Relaxed structures: LiCu3TiTe4

In LiCu3TiTe4, one Li atom in 4 was replaced by Na, Mn or Cd. All runs used one cell of 36 atoms, in which the atoms and the lattice relaxed.

LiCu3TiTe4 (P-43m), relaxed in BEEF-vdW (VASP):
{"group": "P-43m", "cell": {"a": 6.166}, "sites": [["Cu", "3c", 0, 0.5, 0.5], ["Li", "1a", 0, 0, 0], ["Te", "4e", 0.2537, 0.2537, 0.7463], ["Ti", "1b", 0.5, 0.5, 0.5]]}

LiCu3TiTe4 (P-43m), relaxed in HISS (our DFT code):
{"group": "P-43m", "cell": {"a": 6.117}, "sites": [["Cu", "3c", 0, 0.5, 0.5], ["Li", "1a", 0, 0, 0], ["Te", "4e", 0.2567, 0.2567, 0.7433], ["Ti", "1b", 0.5, 0.5, 0.5]]}

Na substituting for Li in LiCu3TiTe4 (P-43m), 1 in 4, relaxed in r2SCAN (our DFT code):
{"group": "I-43m", "cell": {"a": 12.26}, "sites": [["Cu", "24g", 0.0013, 0.2523, 0.7477], ["Li", "6b", 0, 0, 0.5], ["Na", "2a", 0, 0, 0], ["Te", "8c", 0.1336, 0.1336, 0.8664], ["Te", "24g", 0.1252, 0.1252, 0.3717], ["Ti", "8c", 0.2455, 0.2455, 0.2455]]}

Na substituting for Li in LiCu3TiTe4 (P-43m), 1 in 4, relaxed in PBEsol (our DFT code):
{"group": "I-43m", "cell": {"a": 12.106}, "sites": [["Cu", "24g", 0.0014, 0.2525, 0.7475], ["Li", "6b", 0, 0, 0.5], ["Na", "2a", 0, 0, 0], ["Te", "8c", 0.1333, 0.1333, 0.8667], ["Te", "24g", 0.1242, 0.1242, 0.3725], ["Ti", "8c", 0.245, 0.245, 0.245]]}

Na substituting for Li in LiCu3TiTe4 (P-43m), 1 in 4, relaxed in BEEF-vdW (VASP):
{"group": "I-43m", "cell": {"a": 12.429}, "sites": [["Cu", "24g", 0.001, 0.2525, 0.7475], ["Li", "6b", 0, 0, 0.5], ["Na", "2a", 0, 0, 0], ["Te", "8c", 0.134, 0.134, 0.866], ["Te", "24g", 0.1251, 0.1251, 0.3717], ["Ti", "8c", 0.2453, 0.2453, 0.2453]]}

Na substituting for Li in LiCu3TiTe4 (P-43m), 1 in 4, relaxed in HISS (our DFT code):
{"group": "I-43m", "cell": {"a": 12.323}, "sites": [["Cu", "24g", 0.0016, 0.2524, 0.7476], ["Li", "6b", 0, 0, 0.5], ["Na", "2a", 0, 0, 0], ["Te", "8c", 0.1349, 0.1349, 0.8651], ["Te", "24g", 0.1265, 0.1265, 0.3699], ["Ti", "8c", 0.2456, 0.2456, 0.2456]]}

Na substituting for Li in LiCu3TiTe4 (P-43m), 1 in 4, relaxed in HSE06 (our DFT code):
{"group": "I-43m", "cell": {"a": 12.335}, "sites": [["Cu", "24g", 0.0016, 0.2525, 0.7475], ["Li", "6b", 0, 0, 0.5], ["Na", "2a", 0, 0, 0], ["Te", "8c", 0.1346, 0.1346, 0.8654], ["Te", "24g", 0.126, 0.126, 0.3703], ["Ti", "8c", 0.2455, 0.2455, 0.2455]]}

Mn substituting for Li in LiCu3TiTe4 (P-43m), 1 in 4, spin-polarized, relaxed in r2SCAN (our DFT code) (doubtful: the run may have ended in a false, metastable or unconverged electronic or spin state):
{"group": "I-43m", "cell": {"a": 12.173}, "sites": [["Cu", "24g", 0.0006, 0.2505, 0.2505], ["Li", "6b", 0, 0, 0.5], ["Mn", "2a", 0, 0, 0], ["Te", "8c", 0.126, 0.126, 0.874], ["Te", "24g", 0.1266, 0.3733, 0.6267], ["Ti", "8c", 0.2499, 0.2499, 0.7501]]}

Mn substituting for Li in LiCu3TiTe4 (P-43m), 1 in 4, spin-polarized, relaxed in PBEsol (our DFT code):
{"group": "I-43m", "cell": {"a": 11.996}, "sites": [["Cu", "24g", 0.0005, 0.2498, 0.2498], ["Li", "6b", 0, 0, 0.5], ["Mn", "2a", 0, 0, 0], ["Te", "8c", 0.1236, 0.1236, 0.8764], ["Te", "24g", 0.1258, 0.3738, 0.6262], ["Ti", "8c", 0.2485, 0.2485, 0.7515]]}

Mn substituting for Li in LiCu3TiTe4 (P-43m), 1 in 4, spin-polarized, relaxed in BEEF-vdW (VASP):
{"group": "I-43m", "cell": {"a": 12.325}, "sites": [["Cu", "24g", 0.0005, 0.2504, 0.2504], ["Li", "6b", 0, 0, 0.5], ["Mn", "2a", 0, 0, 0], ["Te", "8c", 0.1257, 0.1257, 0.8743], ["Te", "24g", 0.1267, 0.3733, 0.6267], ["Ti", "8c", 0.2496, 0.2496, 0.7504]]}

Cd substituting for Li in LiCu3TiTe4 (P-43m), 1 in 4, spin-polarized, relaxed in r2SCAN (our DFT code):
{"group": "I-43m", "cell": {"a": 12.244}, "sites": [["Cd", "2a", 0, 0, 0], ["Cu", "24g", 0.0007, 0.2518, 0.7482], ["Li", "6b", 0, 0, 0.5], ["Te", "8c", 0.1315, 0.1315, 0.8685], ["Te", "24g", 0.1256, 0.1256, 0.3726], ["Ti", "8c", 0.2457, 0.2457, 0.2457]]}

Cd substituting for Li in LiCu3TiTe4 (P-43m), 1 in 4, spin-polarized, relaxed in PBEsol (our DFT code):
{"group": "I-43m", "cell": {"a": 12.089}, "sites": [["Cd", "2a", 0, 0, 0], ["Cu", "24g", 0.0007, 0.2519, 0.7481], ["Li", "6b", 0, 0, 0.5], ["Te", "8c", 0.1312, 0.1312, 0.8688], ["Te", "24g", 0.1246, 0.1246, 0.3734], ["Ti", "8c", 0.2454, 0.2454, 0.2454]]}

Cd substituting for Li in LiCu3TiTe4 (P-43m), 1 in 4, spin-polarized, relaxed in BEEF-vdW (VASP):
{"group": "I-43m", "cell": {"a": 12.421}, "sites": [["Cd", "2a", 0, 0, 0], ["Cu", "24g", 0.0008, 0.2524, 0.7476], ["Li", "6b", 0, 0, 0.5], ["Te", "8c", 0.1329, 0.1329, 0.8671], ["Te", "24g", 0.1252, 0.1252, 0.3723], ["Ti", "8c", 0.2448, 0.2448, 0.2448]]}

Cd substituting for Li in LiCu3TiTe4 (P-43m), 1 in 4, spin-polarized, relaxed in HISS (our DFT code):
{"group": "I-43m", "cell": {"a": 12.297}, "sites": [["Cd", "2a", 0, 0, 0], ["Cu", "24g", 0.0006, 0.2514, 0.7486], ["Li", "6b", 0, 0, 0.5], ["Te", "8c", 0.1317, 0.1317, 0.8683], ["Te", "24g", 0.1272, 0.1272, 0.3715], ["Ti", "8c", 0.2463, 0.2463, 0.2463]]}

Cd substituting for Li in LiCu3TiTe4 (P-43m), 1 in 4, spin-polarized, relaxed in HSE06 (our DFT code):
{"group": "I-43m", "cell": {"a": 12.316}, "sites": [["Cd", "2a", 0, 0, 0], ["Cu", "24g", 0.0008, 0.2517, 0.7483], ["Li", "6b", 0, 0, 0.5], ["Te", "8c", 0.1321, 0.1321, 0.8679], ["Te", "24g", 0.1265, 0.1265, 0.3716], ["Ti", "8c", 0.2459, 0.2459, 0.2459]]}
